Relaxed structures: amorphous Si oxynitride with 33% N

A learned potential made each cell by melting and quenching, and set its density. DFT then relaxed only the atoms.

A cell of the glass (N16O34Si29), relaxed in r2SCAN:
79
Lattice="10.0732 0 0 0 10.0732 0 0 0 10.0732" pbc="T T T"
Si 5.638 2.186 0.021
O 7.061 2.983 0.097
N 2.754 4.398 0.131
N 3.736 6.878 0.184
Si 8.646 2.783 0.48
Si 2.298 5.991 0.51
O 8.882 1.171 0.775
O 2.561 1.716 0.913
O 7.51 5.86 0.985
O 3.89 9.429 0.979
Si 9.433 9.702 0.995
Si 2.526 3.288 1.377
Si 4.28 7.916 1.42
O 5.894 7.933 1.508
O 8.38 8.529 1.496
N 5.085 1.742 1.614
Si 3.616 0.751 1.692
Si 7.335 7.299 1.806
O 1.047 3.531 1.883
N 8.664 3.607 2.105
O 0.54 9.741 2.1
O 2.03 5.975 2.167
Si 7.452 4.867 2.316
O 3.508 3.495 2.686
O 6.09 4.064 2.75
Si 5.006 2.878 2.9
Si 0.017 3.285 3.069
N 3.659 7.673 3.062
N 2.947 0.34 3.263
N 7.381 6.375 3.306
Si 1.17 0.339 3.447
O 0.387 1.777 3.631
Si 2.623 6.395 3.688
Si 3.84 9.078 4.035
O 5.497 9.411 4.223
O 0.237 4.303 4.311
O 5.095 2.093 4.35
O 0.763 9.489 4.73
O 3.512 5.431 4.758
N 1.244 6.755 4.785
Si 7.193 6.449 5.019
O 7.966 0.56 5.372
Si 0.136 5.511 5.405
Si 6.646 9.556 5.42
O 8.62 5.847 5.514
N 3.126 8.703 5.548
O 5.957 5.543 5.643
Si 1.401 8.267 5.643
Si 4.635 1.879 5.903
N 7.067 7.938 5.933
Si 4.448 5.068 6.089
O 4.513 3.422 6.369
O 3.35 1.064 6.492
N 5.622 0.35 6.603
Si 8.807 1.435 6.571
O 9.668 2.818 6.561
Si 3.883 9.56 6.858
N 0.462 5.187 7.121
N 0.543 8.061 7.197
O 9.935 0.516 7.275
O 7.602 1.765 7.623
N 3.903 5.476 7.739
Si 7.34 7.619 7.718
Si 0.402 3.583 7.816
Si 6.72 0.464 8.037
O 2.014 3.244 7.986
Si 0.235 6.57 8.103
N 3.945 8.578 8.123
N 7.815 9.22 8.125
Si 9.618 9.235 8.073
O 8.664 6.799 8.286
O 6.045 6.987 8.44
Si 3.358 4.004 8.647
Si 4.367 7.048 8.583
O 4.6 2.981 9.096
O 9.626 3.301 9.272
O 5.892 0.754 9.362
O 1.033 6.407 9.555
O 10.057 9.242 9.634

A cell of the glass (N16O32Si28), relaxed in r2SCAN:
76
Lattice="9.9446 0 0 0 9.9446 0 0 0 9.9446" pbc="T T T"
O 1.675 3.113 0.071
Si 0.453 6.508 0.149
Si 0.006 9.579 0.539
O 3.01 8.439 0.618
O 8.36 0.118 0.834
O 5.042 6.858 0.765
Si 6.735 0.216 0.927
Si 2.561 4.181 0.886
O 4.124 3.666 0.972
O 5.926 1.612 1.21
O 7.471 7.153 1.616
N 0.112 6.332 1.826
Si 5.933 7.581 1.946
N 0.88 9.472 1.916
Si 5.15 2.817 1.984
O 6.09 9.181 2.037
Si 2.321 8.75 2.129
O 6.465 3.72 2.391
N 2.05 4.431 2.504
Si 8.633 6.789 2.677
Si 1.356 5.956 3.008
N 2.457 7.212 3.04
O 3.56 9.287 3.12
N 4.104 2.464 3.369
O 5.249 7.181 3.373
O 7.887 5.629 3.503
Si 7.42 4.113 3.641
Si 2.82 3.628 3.816
O 9.1 7.886 3.783
O 8.869 3.376 3.892
Si 3.825 7.837 3.896
O 3.754 4.858 4.503
O 0.695 5.764 4.505
Si 4.524 1.714 4.904
O 6.438 3.92 4.912
O 6.095 1.313 4.952
N 1.615 3.066 5.026
O 7.587 9.326 5.107
Si 9.747 3.038 5.25
Si 8.7 8.207 5.327
O 3.381 0.647 5.387
Si 4.988 4.388 5.512
N 3.872 7.967 5.636
O 8.832 1.731 5.73
Si 7.447 0.852 5.759
Si 0.053 5.841 6.002
N 8.45 6.659 6.048
N 4.213 2.933 6.104
N 5.509 5.704 6.404
O 9.726 8.85 6.436
Si 2.529 3.08 6.536
N 9.648 4.253 6.52
Si 3.38 9.407 6.478
Si 4.765 7.143 6.876
Si 7.066 6.25 6.989
N 1.11 6.641 7.158
O 7.095 0.59 7.317
O 2.639 4.484 7.379
N 6.299 7.763 7.431
O 2.061 9.212 7.383
O 4.582 9.734 7.514
O 1.728 2.131 7.578
Si 0.745 8.284 7.643
Si 6.118 9.391 7.93
O 7.523 5.028 8
Si 2.374 5.895 8.038
Si 8.994 4.343 8.132
N 3.72 6.922 8.237
O 9.29 2.876 8.732
Si 0.834 2.211 8.946
O 9.726 5.337 9.203
O 0.559 0.724 9.395
N 0.229 8.09 9.351
O 6.177 9.535 9.504
N 2.267 5.815 9.925
Si 3.646 7.118 9.939

A cell of the glass (N16O32Si28), relaxed in r2SCAN:
76
Lattice="9.9446 0 0 0 9.9446 0 0 0 9.9446" pbc="T T T"
Si 5.168 1.676 0.137
O 1.831 9.858 0.243
O 2.133 3.829 0.35
N 9.803 2.11 0.471
Si 0.509 3.707 0.627
O 4.43 5.168 0.584
Si 3.288 9.305 0.747
O 3.323 7.657 0.857
Si 8.079 1.941 1.004
O 6.719 8.642 1.006
O 7.503 3.484 1.337
O 7.615 6.177 1.258
Si 4.007 6.357 1.593
O 4.886 2.055 1.701
Si 8.187 4.843 1.972
Si 6.803 7.386 1.986
N 9.828 4.322 2.099
O 3.485 9.867 2.272
O 5.325 6.863 2.357
N 8.072 1.019 2.463
O 3.155 5.503 2.673
Si 4.36 1.118 2.928
O 0.752 1.607 3.348
N 7.466 8.04 3.42
Si 7.266 9.796 3.549
N 8.248 5.291 3.679
Si 9.119 1.435 3.791
O 3.369 2.109 3.776
Si 9.648 4.225 3.841
N 5.59 0.393 3.98
O 1.901 7.2 4.026
Si 2.409 5.619 4.085
Si 1.854 2.443 4.256
N 1.421 4.189 4.281
Si 8.043 6.781 4.511
O 8.434 0.228 4.66
N 8.883 2.865 4.731
O 9.548 7.031 5.093
O 3.431 9.093 5.249
Si 2.627 7.689 5.413
Si 4.854 9.874 5.514
N 3.308 6.034 5.566
O 1.652 1.817 5.715
N 7.103 6.596 5.931
O 5.642 8.688 6.226
Si 8.46 2.668 6.437
O 4.74 1.244 6.527
Si 9.927 7.609 6.554
O 1.565 7.934 6.605
N 5.332 4.188 6.658
O 9.067 8.944 6.68
O 3.126 3.327 6.768
Si 3.731 4.939 6.773
O 7.585 1.335 6.942
Si 6.692 5.225 6.929
Si 1.384 2.64 7.11
O 9.748 2.175 7.243
Si 4.618 2.688 7.249
N 8.097 4.23 7.171
O 0.959 4.27 7.203
Si 6.535 7.711 7.156
Si 8.339 0.025 7.696
O 9.563 6.513 7.692
Si 9.566 4.904 7.891
O 6.095 6.369 8.043
O 3.313 5.28 8.299
N 7.088 8.917 8.282
O 1.8 1.773 8.453
O 9.473 0.112 8.866
N 4.5 2.839 9.001
Si 0.775 0.963 9.474
O 9.682 4.657 9.482
Si 3.547 4.242 9.555
Si 6.337 9.535 9.673
N 4.64 0.014 9.783
N 6.856 1.251 9.91

A cell of the glass (N16O34Si29), relaxed in r2SCAN:
79
Lattice="10.0732 0 0 0 10.0732 0 0 0 10.0732" pbc="T T T"
O 8.197 5.538 0.111
O 9.962 7.55 0.208
Si 1.175 3.508 0.29
O 2.811 3.51 0.317
O 0.613 5.019 0.354
N 6.04 0.067 0.459
N 1.853 9.594 0.474
O 5.443 2.606 0.752
N 9.134 0.012 0.998
Si 0.324 8.924 0.983
Si 5.122 8.772 1.058
Si 7.477 0.557 1.255
O 6.068 5.124 1.38
O 8.059 2.103 1.486
O 0.565 2.568 1.465
Si 9.537 1.493 1.918
Si 5.437 3.559 2.016
N 6.4 7.88 1.978
Si 2.446 9.584 2.129
N 3.937 8.772 2.396
O 3.984 3.945 2.602
N 0.962 8.833 2.643
Si 6.169 6.329 2.658
O 7.03 0.304 2.817
O 2.798 0.971 2.787
N 4.609 6.347 3.338
Si 7.006 8.881 3.332
O 6.32 3.465 3.39
O 9.756 0.928 3.456
O 1.753 4.934 3.465
Si 3.427 5.124 3.58
O 7.369 6.086 3.738
Si 4.38 7.99 3.934
N 8.557 8.438 3.949
Si 10.011 9.406 3.909
Si 3.153 1.477 4.288
O 2.022 2.575 4.545
O 4.606 2.071 4.621
N 5.826 8.706 4.58
Si 8.263 6.973 4.83
Si 5.925 2.962 4.931
Si 1.75 4.088 4.952
O 3.371 7.67 5.189
O 3.006 0.226 5.314
N 3.24 4.919 5.308
O 9.558 6.228 5.394
O 0.628 9.265 5.395
O 7.114 2.113 5.55
O 5.683 4.142 6.059
Si 3.183 6.374 6.198
O 7.399 7.337 6.164
Si 6.54 8.739 6.187
N 0.632 4.055 6.271
Si 1.759 10.012 6.318
O 7.535 9.954 6.564
O 1.173 1.376 6.669
Si 0.301 5.695 6.7
O 1.686 6.534 6.807
Si 7.427 1.483 7.053
Si 0.361 2.609 7.288
O 5.417 8.636 7.337
O 8.898 2.163 7.404
Si 4.978 4.556 7.472
N 4.354 6.211 7.469
O 2.256 9.334 7.737
O 3.784 3.526 7.867
O 9.644 5.915 8.122
N 6.378 1.737 8.276
Si 4.956 7.541 8.429
O 6.072 4.534 8.719
N 1.187 2.802 8.782
Si 2.938 2.679 8.963
N 3.716 1.156 9.211
Si 2.947 9.667 9.217
O 6.174 6.974 9.385
Si 5.445 1.391 9.548
Si 9.669 6.056 9.741
N 4.137 8.435 9.652
Si 6.655 5.511 9.827

A cell of the glass (N18O35Si31), relaxed in r2SCAN:
84
Lattice="10.2823 0 0 0 10.2823 0 0 0 10.2823" pbc="T T T"
N 3.795 0.003 0.049
Si 5.483 9.722 0
N 7.086 0.386 0.067
Si 3.823 5.436 0.466
O 1.146 8.719 0.518
N 0.212 3.259 0.748
N 5.213 4.432 0.716
O 8.714 8.338 0.843
O 7.632 3.729 0.983
Si 2.365 9.734 0.956
Si 1.717 2.435 1.21
O 1.569 0.818 1.391
N 5.733 8.716 1.422
Si 7.328 0.949 1.698
Si 9.045 3.43 1.784
Si 6.18 3.503 1.753
O 3.269 5.994 1.83
O 5.977 1.886 1.899
Si 7.459 8.418 1.87
O 3.026 8.884 2.143
N 8.653 1.879 2.381
O 7.331 6.879 2.416
O 2.303 3.05 2.633
Si 4.507 8.637 2.722
N 7.83 9.878 2.722
O 8.974 4.675 2.872
O 6.263 4.048 3.305
Si 3.254 6.05 3.438
Si 7.998 5.868 3.508
Si 8.943 0.676 3.558
O 1.649 6.147 3.743
O 4.29 7.3 3.676
O 4.772 9.839 3.757
O 0.264 0.694 3.939
Si 2.95 3.134 4.169
N 3.864 4.67 4.298
O 4.082 1.978 4.373
N 9.111 6.816 4.388
Si 0.382 6.3 4.744
Si 5.629 4.59 4.752
Si 4.104 0.441 4.923
N 6.873 5.86 4.911
O 8.233 0.846 5.011
O 2.522 0.154 5.263
Si 1.101 0.989 5.334
N 1.698 2.754 5.399
O 0.086 4.863 5.502
O 0.861 7.481 5.746
Si 8.033 7.007 5.752
O 8.07 8.643 6.014
O 5.58 3.577 6.065
O 5.088 0.107 6.172
Si 8.564 10.212 6.31
Si 1.1 4.05 6.452
N 0.048 0.305 6.57
N 1.949 5.594 7.2
O 8.377 6.382 7.209
Si 1.564 7.232 7.157
Si 5.77 0.312 7.628
N 7.502 0.477 7.57
Si 5.129 3.302 7.631
O 3.679 3.905 7.937
Si 0.868 9.992 8.013
N 0.968 3.497 8.118
N 1.698 8.536 8.06
N 4.852 1.685 8.267
O 2.032 0.839 8.412
O 6.188 4.225 8.454
Si 2.318 4.541 8.49
O 5.544 9.342 8.675
Si 8.642 6.119 8.788
Si 8.317 0.608 9.096
O 8.983 2.09 9.128
O 9.106 4.625 9.057
N 9.729 9.855 9.096
Si 3.379 1.288 9.24
Si 10.005 3.321 9.311
O 9.837 7.082 9.292
O 4.653 6.291 9.604
O 7.258 6.279 9.637
Si 5.977 5.293 9.658
O 2.428 5.077 9.988
Si 9.966 8.501 10.109
O 2.808 2.51 10.235

A cell of the glass (N16O34Si29), relaxed in r2SCAN:
79
Lattice="10.0732 0 0 0 10.0732 0 0 0 10.0732" pbc="T T T"
Si 2.104 0.401 0.147
O 0.974 1.583 0.25
Si 9.915 2.737 0.226
O 7.972 4.927 0.24
O 5.598 2.416 0.347
Si 6.994 2.146 1.108
O 1.823 7.448 1.258
N 7.772 8.6 1.313
O 2.775 4.872 1.408
O 9.764 3.695 1.561
O 2.039 9.913 1.694
Si 8.369 4.566 1.805
N 6.721 0.892 2.295
N 7.244 3.355 2.373
Si 1.537 8.541 2.432
Si 6.589 9.266 2.411
O 5.002 8.737 2.513
O 8.528 6.037 2.55
Si 8.538 7.708 2.622
O 10.046 8.303 2.867
Si 3.012 5.013 2.991
O 4.001 6.283 3.13
Si 6.776 2.082 3.527
O 3.68 3.629 3.45
Si 4.136 7.827 3.596
N 7.395 8.418 3.738
N 2.446 8.339 3.875
O 1.701 5.106 3.971
O 5.383 2.009 4.375
O 7.864 1.746 4.658
Si 4.124 2.919 4.817
O 5.051 7.756 4.933
Si 6.638 8.018 5.214
O 9.624 5.484 5.338
Si 1.169 5.351 5.492
N 2.854 1.997 5.562
O 9.97 2.62 5.604
Si 1.845 8.278 5.556
O 4.681 4.064 5.826
O 7.384 6.731 5.849
Si 8.376 2.534 5.96
O 1.856 6.73 5.99
N 7.428 3.974 6.225
O 3.004 9.194 6.2
Si 1.342 2.513 6.33
Si 8.297 5.471 6.274
O 0.514 8.843 6.422
O 6.559 9.209 6.355
Si 2.956 0.661 6.643
N 1.559 4.2 6.737
Si 5.811 4.033 6.993
O 8.272 1.678 7.306
O 4.415 0.589 7.412
N 1.413 1.09 7.377
Si 5.605 9.482 7.637
O 5.747 5.475 7.734
O 8.877 5.554 7.79
Si 0.507 9.691 7.884
O 5.434 2.804 7.972
O 4.919 8.092 8.129
Si 1.615 4.52 8.422
Si 7.955 0.959 8.712
N 8.97 9.653 8.68
Si 5.609 6.741 8.751
N 6.323 0.389 8.863
Si 5.023 1.629 9.101
O 0.345 3.713 9.079
O 3.058 3.977 9.06
N 1.924 6.09 9.11
N 7.194 7.228 9.109
N 1.532 9.115 9.191
Si 8.451 6.06 9.255
O 3.558 1.023 9.73
N 9.587 7.222 9.825
Si 1.205 7.478 9.803
Si 8.317 8.407 9.759
O 4.625 6.159 9.936
Si 3.229 5.331 10.002
N 8.323 2 10.059
